Relaxed structures from a DFT study of an O vacancy in amorphous In-Zn oxide (In:Zn = 5:1)

They can include metastable forms and reference structures, such as a clean host or a free molecule. Learned potentials proposed many of the starting structures, and made any amorphous part.

A periodic cell (In60O101Zn12, charge +2), relaxed in HSE06:
173
Lattice="13.2983 0 0 0 13.2983 0 0 0 13.2983" pbc="T T T"
In 12.479 2.15 0.004
In 7.945 10.312 0.347
Zn 6.277 13.024 0.284
In 12.361 5.376 0.387
In 4.068 7.352 0.384
In 0.82 11.79 0.407
In 6.779 5.337 0.495
O 10.843 6.938 0.451
O 0.797 0.648 0.58
O 0.384 3.757 0.639
O 8.11 8.211 0.652
O 2.936 12.083 0.758
In 11.35 8.927 0.855
In 10.196 12.867 0.859
O 3.297 2.557 0.99
O 0.292 7.044 0.99
O 2.897 8.893 1.029
O 10.121 10.689 0.995
O 13.167 10.04 1.12
O 3.19 5.447 1.36
Zn 10.015 3.875 1.629
O 11.575 1.132 1.671
O 5.692 6.89 1.685
O 6.21 0.924 1.782
O 8.595 5.347 1.827
In 1.828 3.787 2.134
O 5.924 4.24 2.241
O 11.51 4.945 2.365
In 4.889 2.299 2.466
Zn 10.234 6.518 2.458
O 8.945 2.617 2.595
In 7.255 7.999 2.572
O 7.621 10.117 2.557
In 0.127 0.561 2.68
O 1.031 11.954 2.706
In 1.22 7.237 2.763
O 10.437 8.477 2.805
Zn 3.073 12.13 2.838
O 9.424 12.854 2.787
Zn 4.564 5.602 2.866
In 7.719 0.883 3.093
Zn 13.272 10.37 3.14
In 9.62 10.609 3.202
O 0.96 2.289 3.326
In 7.644 4.267 3.412
In 10.565 1.464 3.583
O 3.498 3.394 3.606
O 0.991 5.272 3.553
O 3.681 0.503 3.7
O 4.248 10.89 3.71
O 0.124 8.579 3.838
O 2.915 7.337 3.87
O 7.659 6.651 4.136
O 12.078 0.16 4.162
O 11.525 10.538 4.161
In 12.324 4.707 4.349
O 5.827 8.676 4.276
In 6.415 10.689 4.315
O 6.79 12.72 4.267
O 6.269 2.511 4.365
In 3.738 9.098 4.511
O 10.927 6.245 4.656
In 2.352 1.838 4.801
O 11.338 2.966 4.824
In 11.542 8.337 4.752
O 8.859 1.308 4.882
O 4.641 5.609 4.869
O 8.57 10.858 5.086
In 2.325 5.575 5.195
Zn 6.049 6.97 5.239
In 5.142 0.016 5.334
In 4.714 3.592 5.415
O 8.142 4.378 5.384
In 11.966 12.022 5.586
In 9.073 6.201 5.699
In 8.521 12.841 5.872
O 9.79 8.241 5.978
O 4.061 1.543 6.131
O 2.634 3.726 6.119
O 0.877 1.315 6.214
In 7.563 2.56 6.206
O 0.114 4.88 6.216
O 5.472 11.515 6.391
O 10.662 0.097 6.597
O 3.602 9.228 6.556
O 0.398 11.454 6.555
In 11.06 2.141 6.667
O 6.888 0.656 6.814
O 12.482 8.134 6.82
Zn 9.216 10.031 6.762
O 2.114 6.7 6.878
O 5.891 7.123 7.175
O 11.08 10.76 7.16
In 0.938 3.187 7.34
O 5.716 3.533 7.272
O 9.212 2.636 7.453
In 0.201 6.453 7.633
In 3.789 7.471 7.69
O 8.608 11.848 7.749
In 1.092 13.147 7.652
In 12.899 9.948 7.833
O 8.993 6.16 7.853
In 10.5 7.645 7.903
In 4.117 10.748 7.907
In 4.328 1.876 8.135
O 12.275 2.788 8.155
In 6.68 12.318 8.277
In 6.036 5.316 8.377
Zn 6.911 8.455 8.404
O 8.754 9.007 8.413
In 10.572 12.354 8.475
O 2.192 1.789 8.555
O 2.464 11.861 8.559
O 4.807 13.161 8.622
O 11.771 6.074 8.825
O 6.019 10.26 8.9
O 12.702 12.929 8.939
O 4.202 5.968 9.204
O 0.926 4.237 9.32
O 3.753 8.779 9.333
O 11.443 8.915 9.344
In 9.064 2.593 9.418
O 7.348 4.143 9.579
O 0.812 7.213 9.586
O 10.019 0.696 9.744
O 0.599 10.192 9.652
In 12.136 4.129 9.793
O 6.799 6.974 9.758
In 8.65 5.868 9.994
O 4.85 2.248 10.089
O 10.111 4.165 10.29
In 1.981 8.775 10.316
In 9.529 9.529 10.257
O 10.594 11.368 10.443
O 6.928 12.645 10.448
In 1.684 2.408 10.468
In 12.006 7.308 10.646
In 1.895 11.841 10.565
In 4.752 0.15 10.683
In 4.933 7.263 10.705
In 12.064 0.299 10.778
In 1.54 5.627 10.839
O 9.803 7.418 10.917
Zn 12.358 10.485 10.949
In 6.091 10.559 11.034
In 6.397 3.045 11.124
O 4.094 11.464 11.077
O 2.445 0.552 11.22
O 12.941 2.207 11.168
In 8.791 13.271 11.333
O 8.274 2.142 11.352
O 12.767 5.529 11.529
O 8.028 10.005 11.549
O 2.528 3.958 11.563
O 0.035 12.093 11.729
O 2.329 7.307 11.883
Zn 9.406 3.73 12.119
O 4.961 8.833 12.066
O 12.422 8.838 12.097
O 1.943 10.19 12.051
O 8.242 5.341 12.212
O 10.79 0.482 12.409
O 4.975 5.997 12.401
O 4.941 0.727 12.62
Zn 9.136 7.041 12.803
O 5.889 3.589 12.965
In 3.908 4.202 13.038
In 3.898 10.462 13.061
O 10.924 3.644 13.236
In 1.057 8.601 13.185
O 8.272 12.602 13.244
In 2.949 0.775 13.279
O 5.951 11.087 13.261

A periodic cell (In60O101Zn12, charge +2), relaxed in r2SCAN:
173
Lattice="13.2983 0 0 0 13.2983 0 0 0 13.2983" pbc="T T T"
In 12.452 2.185 0.009
O 5.916 11.111 0.001
In 12.364 5.407 0.332
Zn 6.245 13.052 0.287
In 4.034 7.404 0.394
In 7.943 10.376 0.378
In 0.739 11.825 0.409
In 6.749 5.358 0.498
O 10.813 6.934 0.474
O 0.763 0.702 0.602
O 0.381 3.787 0.613
O 8.121 8.264 0.656
O 2.878 12.111 0.763
In 11.322 8.935 0.866
In 10.166 12.929 0.883
O 3.252 2.613 0.992
O 0.218 7.101 1.032
O 10.114 10.739 1.014
O 2.836 8.931 1.091
O 13.129 10.059 1.142
O 3.158 5.517 1.369
Zn 9.981 3.894 1.633
O 11.534 1.179 1.692
O 5.669 6.956 1.707
O 6.124 0.863 1.842
O 8.567 5.382 1.872
In 1.797 3.86 2.128
O 5.857 4.288 2.21
O 11.51 4.932 2.341
In 4.849 2.334 2.434
Zn 10.252 6.519 2.472
O 8.886 2.642 2.601
In 7.254 8.053 2.562
O 7.618 10.173 2.612
In 0.091 0.644 2.713
In 1.287 7.323 2.739
O 0.931 12 2.697
O 10.418 8.492 2.829
Zn 2.927 12.15 2.767
O 9.373 12.891 2.822
Zn 4.543 5.691 2.87
Zn 13.25 10.388 3.149
In 7.63 0.892 3.178
In 9.637 10.655 3.214
O 0.841 2.432 3.369
In 7.578 4.268 3.42
O 1.013 5.351 3.548
O 3.49 0.571 3.566
In 10.505 1.5 3.598
O 3.472 3.433 3.611
O 2.979 7.412 3.875
O 0.166 8.624 3.872
O 4.081 11.146 3.955
O 12.037 0.21 4.194
O 7.595 6.75 4.155
O 11.524 10.553 4.183
O 6.309 2.56 4.305
In 12.353 4.691 4.301
O 5.75 8.783 4.292
O 6.719 12.77 4.442
In 6.558 10.685 4.497
O 10.926 6.253 4.622
In 3.673 9.218 4.599
In 2.3 1.921 4.797
O 11.263 3.02 4.828
In 11.558 8.354 4.765
O 8.82 1.336 4.924
O 4.639 5.623 4.866
O 8.626 10.902 5.144
In 4.753 12.983 5.117
In 2.365 5.592 5.183
Zn 5.962 7.054 5.218
In 4.744 3.58 5.393
O 7.929 4.502 5.455
In 9.06 6.235 5.621
In 11.954 12.05 5.605
O 4.109 1.44 6.043
O 9.764 8.233 6.005
In 8.515 12.895 5.999
O 2.673 3.719 6.139
O 0.813 1.346 6.192
In 7.599 2.576 6.24
O 0.095 4.85 6.194
O 5.507 11.484 6.457
O 10.639 0.13 6.644
O 3.539 9.263 6.634
O 0.403 11.469 6.553
In 11.121 2.178 6.689
O 12.448 8.136 6.808
Zn 9.224 10.025 6.822
O 2.076 6.71 6.856
O 7.16 0.782 7.208
O 5.769 3.55 7.237
O 5.798 7.162 7.183
O 11.084 10.758 7.162
O 9.312 2.89 7.411
In 0.945 3.204 7.352
In 0.154 6.438 7.605
In 1.08 13.182 7.653
O 8.715 6.103 7.829
In 3.707 7.484 7.778
In 12.904 9.939 7.843
O 8.623 11.749 7.819
In 10.431 7.607 7.93
In 6.615 5.367 8.001
In 4.109 10.767 8.019
In 4.387 1.802 8.058
O 12.311 2.756 8.235
In 6.702 12.325 8.343
O 8.733 8.932 8.442
O 2.212 1.77 8.522
Zn 6.856 8.485 8.457
In 10.582 12.341 8.505
O 2.403 11.873 8.581
O 4.766 13.073 8.628
O 11.681 6.072 8.784
O 6.065 10.254 8.957
O 12.699 12.929 8.959
O 0.947 4.288 9.257
O 3.748 8.942 9.339
O 11.407 8.927 9.341
In 9.053 2.597 9.366
O 3.696 6.154 9.475
O 0.759 7.299 9.532
O 7.383 4.123 9.558
O 10.013 0.718 9.73
O 6.735 6.913 9.72
O 0.536 10.227 9.7
In 12.164 4.139 9.878
O 4.817 2.218 10.035
In 8.639 5.846 10.125
O 10.104 4.161 10.321
In 1.971 8.833 10.329
In 9.51 9.531 10.284
In 1.712 2.445 10.439
O 10.537 11.4 10.491
O 6.889 12.655 10.511
In 1.83 5.714 10.583
In 12.041 7.324 10.632
In 1.811 11.885 10.574
In 4.703 0.155 10.697
In 4.923 7.259 10.729
In 12.036 0.386 10.764
O 9.791 7.423 10.945
Zn 12.296 10.526 10.983
In 6.352 3.054 11.074
In 6.069 10.569 11.083
O 4.057 11.467 11.089
O 2.411 0.576 11.227
O 12.944 2.278 11.159
O 8.243 2.142 11.338
In 8.778 13.282 11.337
O 2.548 3.985 11.535
O 12.801 5.554 11.487
O 8.014 10.013 11.584
O 13.251 12.152 11.746
O 2.296 7.381 11.909
Zn 9.373 3.654 12.126
O 4.934 8.843 12.102
O 12.359 8.875 12.109
O 1.88 10.259 12.094
O 8.246 5.339 12.252
O 10.76 0.562 12.418
O 4.992 6.018 12.448
O 4.901 0.761 12.642
Zn 9.125 7.062 12.836
O 5.879 3.578 12.945
In 3.893 4.237 13.039
In 3.847 10.494 13.071
O 10.893 3.671 13.236
In 1.005 8.623 13.183
In 2.899 0.818 13.294
O 8.238 12.636 13.27

A periodic cell (In60O101Zn12, charge +2), relaxed in HSE06:
173
Lattice="13.2983 0 0 0 13.2983 0 0 0 13.2983" pbc="T T T"
In 12.471 2.193 0.023
O 5.92 11.094 0
In 12.377 5.412 0.335
Zn 6.236 13.037 0.302
In 4.053 7.393 0.415
In 7.94 10.366 0.369
In 0.751 11.819 0.404
In 6.755 5.34 0.498
O 10.836 6.955 0.483
O 0.764 0.691 0.598
O 0.381 3.792 0.636
O 8.121 8.268 0.669
O 2.876 12.102 0.756
In 11.325 8.953 0.866
In 10.152 12.921 0.88
O 3.263 2.599 0.984
O 0.277 7.075 1.027
O 2.878 8.937 1.04
O 10.108 10.735 1.016
O 13.136 10.053 1.124
O 3.183 5.484 1.369
O 11.54 1.163 1.682
Zn 10.01 3.897 1.653
O 5.689 6.927 1.706
O 6.143 0.872 1.848
O 8.573 5.367 1.885
In 1.81 3.843 2.135
O 5.895 4.243 2.189
In 4.851 2.313 2.435
O 11.529 4.951 2.354
Zn 10.264 6.53 2.471
O 8.914 2.607 2.588
In 7.248 8.05 2.563
O 7.617 10.159 2.619
In 0.085 0.633 2.705
O 0.918 11.998 2.68
Zn 4.573 5.617 2.848
In 1.229 7.298 2.786
O 10.426 8.507 2.828
Zn 2.917 12.153 2.772
O 9.373 12.879 2.812
Zn 13.214 10.396 3.138
In 7.639 0.865 3.181
In 9.624 10.653 3.215
O 0.895 2.382 3.349
In 7.608 4.202 3.395
O 3.503 0.564 3.591
In 10.512 1.482 3.601
O 3.499 3.417 3.604
O 1.02 5.326 3.572
O 2.909 7.455 3.912
O 0.11 8.625 3.856
O 4.044 11.149 3.977
O 12.039 0.201 4.188
O 7.592 6.806 4.184
O 11.5 10.569 4.193
O 6.312 2.563 4.316
In 12.337 4.706 4.329
O 5.72 8.807 4.295
O 6.701 12.753 4.425
In 6.555 10.683 4.496
O 10.923 6.265 4.632
In 3.657 9.234 4.617
In 2.316 1.917 4.806
O 11.296 2.997 4.823
O 4.627 5.622 4.837
In 11.537 8.365 4.774
O 8.819 1.319 4.913
O 8.611 10.911 5.147
In 4.756 12.984 5.126
In 2.381 5.607 5.188
Zn 5.939 7.07 5.215
In 4.745 3.584 5.396
O 8.026 4.468 5.385
In 9.05 6.245 5.607
In 11.938 12.059 5.611
O 9.774 8.23 6.024
In 8.507 12.897 6.004
O 4.126 1.45 6.056
O 2.668 3.724 6.118
O 0.855 1.352 6.217
In 7.593 2.58 6.229
O 0.086 4.863 6.209
O 5.486 11.494 6.463
O 10.638 0.143 6.646
O 3.529 9.275 6.643
O 0.37 11.487 6.572
In 11.103 2.191 6.69
O 12.459 8.159 6.801
Zn 9.226 10.037 6.829
O 2.09 6.685 6.877
O 7.138 0.771 7.168
O 5.803 3.597 7.208
O 5.776 7.163 7.187
O 11.074 10.781 7.175
O 9.289 2.853 7.42
In 0.947 3.216 7.355
In 0.148 6.467 7.587
In 1.054 13.183 7.669
O 8.699 6.11 7.813
In 3.699 7.505 7.786
In 12.879 9.948 7.843
O 8.615 11.77 7.821
In 10.415 7.602 7.937
In 6.613 5.389 8.012
In 4.095 10.775 8.024
In 4.354 1.772 8.069
O 12.298 2.798 8.211
In 6.693 12.334 8.339
O 8.729 8.939 8.447
O 2.209 1.796 8.543
Zn 6.85 8.495 8.468
In 10.571 12.361 8.51
O 2.4 11.903 8.592
O 4.766 13.067 8.646
O 11.682 6.084 8.767
O 6.05 10.266 8.963
O 12.676 12.968 8.966
O 0.939 4.271 9.28
O 11.398 8.902 9.333
O 3.713 8.961 9.329
In 9.07 2.61 9.375
O 3.701 6.18 9.48
O 0.755 7.28 9.525
O 7.394 4.149 9.56
O 9.992 0.717 9.746
O 6.723 6.915 9.724
O 0.539 10.224 9.676
In 12.159 4.167 9.858
O 4.87 2.197 10.01
In 8.626 5.859 10.136
O 10.107 4.174 10.311
In 1.95 8.823 10.319
In 9.515 9.537 10.277
In 1.684 2.442 10.455
O 10.571 11.373 10.46
O 6.893 12.66 10.507
In 1.85 5.711 10.558
In 12.041 7.323 10.626
In 1.833 11.882 10.581
In 4.721 0.156 10.708
In 4.918 7.26 10.742
In 12.028 0.362 10.791
O 9.783 7.425 10.939
In 6.364 3.077 11.047
Zn 12.32 10.517 10.978
In 6.079 10.573 11.081
O 4.067 11.477 11.099
O 2.414 0.583 11.23
O 12.936 2.249 11.181
O 8.243 2.168 11.33
In 8.753 0.023 11.352
O 2.555 3.984 11.522
O 12.758 5.554 11.487
O 8.021 10.015 11.578
O 13.274 12.146 11.746
O 2.275 7.378 11.882
Zn 9.396 3.679 12.123
O 4.949 8.846 12.079
O 12.377 8.861 12.105
O 1.883 10.248 12.074
O 8.25 5.351 12.264
O 10.731 0.521 12.413
O 4.978 6.027 12.457
O 4.89 0.739 12.651
Zn 9.139 7.071 12.846
O 5.867 3.604 12.898
In 3.886 4.23 13.03
In 3.851 10.485 13.052
O 10.906 3.664 13.25
In 1.024 8.611 13.181
In 2.896 0.807 13.289
O 8.234 12.63 13.266

A periodic cell (In60O101Zn12, charge +2), relaxed in r2SCAN:
173
Lattice="13.2983 0 0 0 13.2983 0 0 0 13.2983" pbc="T T T"
O 5.892 11.197 0.021
Zn 6.246 13.128 0.248
In 12.47 5.354 0.309
In 7.929 10.452 0.398
In 0.671 11.779 0.386
In 6.76 5.466 0.458
O 10.976 6.864 0.513
In 4.169 7.537 0.507
O 8.671 8.447 0.535
O 0.741 0.684 0.605
O 0.507 3.757 0.564
In 11.042 8.958 0.826
O 2.861 12.166 0.752
O 3.241 2.69 0.863
O 0.492 6.905 0.933
In 10.129 13.061 0.923
O 2.807 8.967 1.08
O 12.987 9.971 1.08
O 10.115 10.891 1.102
O 3.289 5.604 1.447
O 11.484 1.371 1.727
Zn 10.36 3.478 1.681
O 5.901 7.162 1.684
O 6.062 0.945 1.82
O 8.562 5.766 1.881
In 5.048 2.688 2.039
In 1.852 3.83 2.168
O 6.01 4.531 2.263
O 11.633 4.77 2.347
Zn 10.448 6.37 2.491
In 7.853 7.854 2.485
O 8.898 2.682 2.561
O 7.642 10.043 2.59
O 0.828 11.912 2.583
In 0.098 0.635 2.708
In 1.341 7.281 2.724
Zn 2.823 11.965 2.762
O 9.276 12.98 2.841
Zn 4.704 5.952 2.918
O 10.229 8.429 2.858
Zn 13.134 10.314 3.06
In 7.525 1.007 3.234
In 9.613 10.734 3.242
O 0.822 2.431 3.368
In 7.782 4.419 3.388
O 3.574 3.228 3.477
O 1.071 5.317 3.564
In 10.47 1.415 3.708
O 3.093 0.237 3.823
O 0.108 8.547 3.776
O 4.163 11.016 3.818
O 3.031 7.419 3.87
O 11.974 0.018 4.038
O 11.488 10.484 4.199
O 6.463 2.721 4.291
In 12.402 4.605 4.343
O 7.614 6.687 4.274
In 6.52 10.633 4.382
O 6.647 12.768 4.42
O 10.992 6.225 4.57
O 5.724 8.774 4.642
In 3.693 9.201 4.7
In 2.272 1.865 4.812
In 11.539 8.316 4.755
O 11.354 2.894 4.871
O 4.659 5.593 4.862
O 8.761 1.34 4.973
O 8.573 10.928 5.124
In 4.639 12.881 5.085
In 2.436 5.592 5.168
In 4.743 3.508 5.268
O 8.557 4.33 5.272
Zn 6.027 7.011 5.347
In 11.944 12.023 5.604
In 9.122 6.221 5.726
O 4.202 1.442 5.991
O 2.654 3.675 6.022
O 9.783 8.242 6.001
In 8.371 12.909 5.975
O 0.728 1.317 6.157
In 7.658 2.731 6.231
O 0.066 4.799 6.227
O 5.444 11.466 6.453
O 10.61 0.121 6.591
O 0.383 11.47 6.572
O 3.32 9.325 6.713
In 11.075 2.171 6.765
O 12.453 8.126 6.817
Zn 9.192 10.023 6.78
O 2.087 6.651 6.861
O 5.795 3.629 7.155
O 11.046 10.755 7.163
O 6.99 0.912 7.287
In 0.945 3.154 7.333
O 5.733 7.085 7.288
O 9.27 2.829 7.529
In 0.15 6.405 7.592
In 1.048 13.203 7.672
In 3.668 7.524 7.76
In 12.88 9.941 7.835
O 8.579 11.81 7.757
In 4.982 1.668 7.893
O 8.889 6.175 7.892
In 10.433 7.641 7.957
In 4.062 10.791 8.038
O 12.303 2.715 8.272
Zn 6.845 8.385 8.445
O 8.669 9.002 8.426
In 6.676 12.219 8.362
O 2.049 1.685 8.512
In 5.841 5.262 8.54
In 10.542 12.353 8.475
O 2.344 11.851 8.633
O 4.74 12.963 8.599
O 11.718 6.067 8.81
O 5.994 10.203 8.981
O 12.633 12.892 8.959
O 0.922 4.317 9.207
O 3.972 6 9.343
O 3.713 8.843 9.418
O 11.365 8.96 9.355
In 8.872 2.57 9.46
O 0.778 7.312 9.485
O 9.964 0.719 9.73
O 7.171 4.066 9.737
O 0.458 10.239 9.718
In 12.101 4.131 9.829
O 6.678 6.933 9.836
O 4.874 2.166 9.91
In 8.555 5.794 10.02
O 10.032 4.126 10.316
In 1.889 8.874 10.335
In 9.432 9.486 10.302
In 1.707 2.456 10.369
O 10.409 11.412 10.494
O 6.866 12.654 10.489
In 4.554 0.151 10.617
In 1.667 5.713 10.617
In 11.999 7.316 10.612
In 1.708 11.902 10.593
In 11.993 0.436 10.726
In 4.804 7.368 10.766
O 9.769 7.365 10.889
Zn 12.195 10.53 10.978
O 12.96 2.287 11.13
In 6.035 10.617 11.099
O 4.003 11.475 11.111
O 2.4 0.588 11.249
In 6.233 2.751 11.345
In 8.808 13.139 11.309
O 2.587 4.021 11.419
O 12.836 5.546 11.45
O 8.216 2.075 11.462
O 7.982 10.113 11.595
O 13.175 12.163 11.739
O 2.35 7.38 11.811
O 12.296 8.851 12.075
O 1.808 10.277 12.134
Zn 9.38 3.653 12.155
O 4.941 8.918 12.175
O 8.261 5.316 12.271
O 10.794 0.578 12.437
O 4.988 0.917 12.506
O 4.997 6.119 12.475
Zn 9.296 6.907 12.803
In 3.775 4.437 12.995
O 5.753 3.629 13.119
In 3.808 10.539 13.091
O 10.983 3.665 13.17
In 0.935 8.598 13.185
In 2.91 0.847 13.293
In 12.545 2.162 13.259
O 8.227 12.679 13.28

A periodic cell (In60O101Zn12, charge +2), relaxed in HSE06:
173
Lattice="13.2983 0 0 0 13.2983 0 0 0 13.2983" pbc="T T T"
In 12.485 2.214 0.035
O 5.893 11.1 0.015
Zn 6.228 13.051 0.292
In 12.348 5.417 0.398
In 4.034 7.416 0.377
In 7.916 10.364 0.392
In 0.712 11.835 0.412
In 6.75 5.407 0.459
O 10.829 6.965 0.467
O 0.771 0.705 0.6
O 0.4 3.821 0.626
O 8.133 8.263 0.684
O 2.852 12.095 0.753
O 3.262 2.626 0.924
In 11.277 8.966 0.86
In 10.116 12.943 0.904
O 0.295 7.056 1.025
O 10.084 10.754 1.042
O 2.84 8.936 1.052
O 13.1 10.047 1.112
O 3.184 5.496 1.367
Zn 9.997 3.891 1.642
O 11.539 1.174 1.667
O 5.668 6.997 1.679
O 8.599 5.4 1.822
O 6.08 0.881 1.868
In 1.824 3.827 2.143
In 4.967 2.518 2.234
O 5.93 4.392 2.202
O 11.505 4.952 2.374
Zn 10.252 6.543 2.477
O 8.901 2.618 2.582
In 7.256 8.042 2.588
O 7.608 10.158 2.625
O 0.872 11.972 2.647
In 0.088 0.633 2.712
In 1.25 7.291 2.783
O 10.424 8.512 2.826
Zn 2.872 12.033 2.782
O 9.326 12.919 2.828
Zn 4.547 5.754 2.868
Zn 13.181 10.378 3.123
In 7.589 0.944 3.211
In 9.618 10.671 3.231
O 0.875 2.394 3.339
In 7.658 4.334 3.4
O 3.534 3.294 3.543
In 10.493 1.488 3.589
O 1.022 5.32 3.568
O 3.262 0.352 3.761
O 2.956 7.409 3.885
O 0.137 8.621 3.859
O 4.155 11.042 3.88
O 12.001 0.169 4.142
O 7.614 6.699 4.157
O 11.496 10.564 4.206
O 6.393 2.666 4.293
In 12.335 4.707 4.348
O 5.797 8.745 4.336
In 6.527 10.698 4.465
O 6.682 12.805 4.466
In 3.729 9.168 4.608
O 10.963 6.286 4.658
In 2.276 1.868 4.819
O 11.324 2.974 4.812
O 4.612 5.588 4.85
In 11.557 8.363 4.77
O 8.808 1.341 4.949
O 8.585 10.944 5.131
In 4.689 12.937 5.109
In 2.339 5.572 5.217
In 4.717 3.525 5.335
O 8.33 4.428 5.312
Zn 6.001 6.983 5.25
In 11.949 12.077 5.612
In 9.092 6.27 5.695
O 9.791 8.285 5.983
In 8.438 12.93 5.986
O 4.191 1.444 6.058
O 2.644 3.679 6.064
O 0.778 1.332 6.18
In 7.672 2.699 6.208
O 0.124 4.868 6.223
O 5.49 11.471 6.435
O 10.627 0.136 6.632
O 3.541 9.28 6.64
O 0.381 11.516 6.58
In 11.101 2.171 6.673
O 12.48 8.154 6.843
Zn 9.239 10.063 6.781
O 2.106 6.695 6.889
O 5.833 3.611 7.145
O 5.847 7.135 7.184
O 11.081 10.787 7.177
O 7.032 0.909 7.285
In 0.947 3.168 7.364
O 9.309 2.83 7.463
In 0.183 6.443 7.642
In 3.756 7.494 7.723
In 1.059 13.217 7.706
In 12.906 9.981 7.834
O 8.609 11.839 7.764
In 5.065 1.647 7.913
O 8.949 6.216 7.859
In 10.483 7.676 7.923
In 4.103 10.778 8.016
O 12.276 2.786 8.192
In 6.004 5.325 8.394
Zn 6.908 8.433 8.411
O 8.731 9.036 8.418
In 6.724 12.214 8.395
In 10.576 12.368 8.502
O 1.963 1.696 8.571
O 2.395 11.845 8.598
O 4.803 12.959 8.632
O 11.736 6.098 8.825
O 6.015 10.207 8.972
O 12.656 12.907 8.997
O 4.179 5.981 9.22
O 0.883 4.295 9.301
In 9.004 2.578 9.399
O 3.727 8.782 9.383
O 11.402 8.943 9.366
O 7.292 4.133 9.603
O 0.783 7.24 9.586
O 9.979 0.71 9.743
O 0.539 10.195 9.683
In 12.089 4.152 9.781
O 6.777 6.971 9.772
O 4.989 2.13 9.92
In 8.628 5.857 9.995
O 10.065 4.163 10.291
In 1.939 8.793 10.341
In 9.477 9.527 10.284
In 1.632 2.407 10.435
O 10.506 11.38 10.47
O 6.911 12.611 10.516
In 1.801 11.855 10.579
In 4.633 0.148 10.667
In 4.913 7.295 10.705
In 11.973 7.33 10.652
In 12.009 0.355 10.802
In 1.499 5.646 10.828
O 9.768 7.419 10.926
Zn 12.28 10.505 10.95
In 6.063 10.567 11.104
O 4.055 11.457 11.096
O 2.421 0.556 11.238
O 12.904 2.236 11.206
In 6.357 2.984 11.155
O 8.252 2.14 11.369
In 8.778 13.253 11.353
O 2.527 3.967 11.488
O 12.734 5.554 11.532
O 7.996 9.995 11.604
O 13.26 12.121 11.75
O 2.293 7.313 11.905
Zn 9.388 3.724 12.119
O 4.914 8.844 12.101
O 12.364 8.859 12.106
O 1.886 10.202 12.056
O 8.223 5.357 12.224
O 10.698 0.466 12.41
O 4.968 6.039 12.413
O 4.907 0.764 12.603
Zn 9.121 7.057 12.819
O 5.821 3.602 12.977
In 3.843 4.289 12.99
In 3.832 10.489 13.064
O 10.906 3.675 13.245
In 0.994 8.623 13.199
In 2.907 0.8 13.295
O 8.203 12.622 13.284
